Crystal record: Na3LiBrCl3 (R3m)

Na3LiBrCl3 was built from Na3LiI4 (P-43m; itself a randomly generated crystal) by replacing I by Br, then replacing 75% of the Br by Cl in an ordered pattern.

How was it computed?
The geometry is from PBE (VASP, 520 eV cutoff) under symmetry constraints. Values from the machine-learned potential PET-OMat-S follow a separate relaxation.

Computing times, on virtual CPUs of a shared server
Method | k-points | One run
PBE (VASP) | 4×4×4 | 51 s on 1 CPU
PET-OMat-S | n/a | under 1 s on 1 CPU
One run is the wall time to compute the 8-atom cell from scratch, at fixed geometry with those k-points, plus any analysis of its bands, orbitals and charges, which differs between methods.

The formation energy's elemental references include the Br2 molecule.

What does the calculation predict?
Property | PBE | PET-OMat-S
Band gap (eV) | 4.53 | n/a
Formation energy (eV/atom) | −1.733 | −1.834
Volume per atom (Å³) | 29.10 | 29.10
Mean static permittivity | 4.1 | n/a
Bulk modulus (GPa) | 18 | 17
Harmonic-mean electron mass (m_e) | 0.472 | n/a

In PBE the gap is nearly direct; the valence edge is mainly Br p and Cl p; the conduction edge is mainly Na s and Cl s. Local-orbital PBEsol in the program GPAW disagrees on the harmonic-mean electron mass, giving 0.592 m_e.

What is known of its stability?
At 0 K, PBE finds no imaginary vibration at the zone centre.

Where are the atoms?
The crystal is trigonal (R3m). Its primitive cell in POSCAR format:
Na3LiBrCl3
1.0
-6.1522 -0.0365 0.0365
-0.0365 -0.0365 6.1522
0.0365 6.1522 -0.0365
Li Na Cl Br
1 3 3 1
Direct
0.4901 0.4901 0.5099
0.0096 0.0096 0.5045
0.4955 0.0096 0.9904
0.0096 0.4955 0.9904
0.2673 0.2673 0.2691
0.7309 0.2673 0.7327
0.2673 0.7309 0.7327
0.7297 0.7297 0.2703